Relaxed structures from a DFT study of the aqueous cleavage of the Si-N bond of Si(OH)3-N(CH3)2 (a cluster model of SiCN) by H3PO4; 3 further explicit waters

They can include metastable forms and fragments. Learned potentials proposed many of the starting structures.

The reactants' complex (2 C, 18 H, 1 N, 10 O, 1 P and 1 Si atoms, singlet), relaxed in B3LYP-D4 in a continuum of water:
33
pbc="F F F"
C -1.686 -0.751 1.76
N -0.423 -0.012 1.457
C -0.583 1.458 1.676
Si 1.074 -0.72 2.276
O 0.882 -0.584 3.88
O 2.313 0.162 1.755
O 1.063 -2.291 1.937
O 1.887 -0.248 -3.111
P 1.509 0.426 -1.702
O 0.317 -0.371 -1.215
O 2.704 0.468 -0.794
O 1.1 1.92 -2.022
O -2.258 0.176 -1.893
O -1.183 2.274 -3.245
O 0.628 -2.979 -0.564
H -1.913 -0.659 2.829
H -1.562 -1.806 1.492
H -2.499 -0.311 1.168
H -1.427 1.811 1.07
H -0.783 1.648 2.738
H 0.335 1.972 1.368
H 1.089 0.249 4.331
H 2.495 0.282 0.767
H 0.904 -2.616 0.997
H 2.676 0.13 -3.536
H -0.235 -0.134 0.432
H -0.212 -3.449 -0.684
H -2.711 0.441 -1.078
H -1.343 -0.07 -1.609
H 0.239 2.048 -2.541
H -1.706 1.542 -2.825
H -1.163 2.066 -4.192
H 0.475 -2.069 -0.925

The products' complex (2 C, 18 H, 1 N, 10 O, 1 P and 1 Si atoms, singlet), relaxed in B3LYP-D4 in a continuum of water:
33
pbc="F F F"
C 1.294 -3.025 -0.731
N 2.08 -1.792 -0.492
C 3.548 -1.984 -0.463
Si -2.245 -0.278 -0.373
O -1.411 -0.713 -1.696
O -3.051 1.129 -0.513
O -3.327 -1.479 -0.162
O 0.472 1.564 0.46
P 0.085 0.506 1.472
O -1.248 -0.215 0.943
O -0.363 1.167 2.84
O 1.107 -0.544 1.781
O 1.012 0.452 -1.932
O -1.494 3.296 -0.068
O -2.093 3.137 2.598
H 0.229 -2.767 -0.726
H 1.511 -3.746 0.067
H 1.572 -3.449 -1.704
H 4.026 -1.013 -0.285
H 3.801 -2.681 0.347
H 3.879 -2.395 -1.426
H -1.995 3.35 1.64
H 1.763 -1.354 0.411
H -4.049 -1.349 0.471
H -0.532 -0.29 -1.88
H 1.837 -1.083 -1.211
H -1.042 1.911 2.76
H 0.921 1.002 -1.11
H -2.55 1.979 -0.415
H -1.308 4.006 -0.7
H -0.652 2.779 0.056
H -3.005 2.82 2.696
H 1.227 1.058 -2.656

An intermediate (2 C, 18 H, 1 N, 10 O, 1 P and 1 Si atoms, singlet), relaxed in B3LYP-D4 in a continuum of water:
33
pbc="F F F"
C -1.502 1.487 3.32
N -1.144 0.188 2.692
C -2.23 -0.802 2.915
Si -0.53 0.323 0.81
O 0.662 1.347 1.358
O -2.032 0.886 0.413
O -0.223 -1.301 0.854
O -0.395 -0.924 -2.922
P -0.506 0.536 -2.326
O -1.911 1.032 -2.327
O 0.132 0.493 -0.912
O 0.382 1.461 -3.233
O 1.06 -2.456 -1.377
O 2.816 0.663 -3.665
O 2.831 -0.391 -1.149
H -1.731 1.333 4.384
H -2.385 1.896 2.815
H -0.667 2.187 3.22
H -1.924 -1.777 2.524
H -2.442 -0.882 3.991
H -3.133 -0.464 2.392
H 1.216 1.726 0.662
H -2.19 1.046 -0.543
H 0.185 -1.713 0.066
H 0.159 -1.57 -2.381
H -0.321 -0.163 3.192
H 1.996 0.064 -0.91
H 1.264 -3.384 -1.568
H 1.916 -1.975 -1.305
H 1.326 1.137 -3.434
H 2.862 -0.051 -4.32
H 2.999 0.234 -2.794
H 3.462 -0.186 -0.442
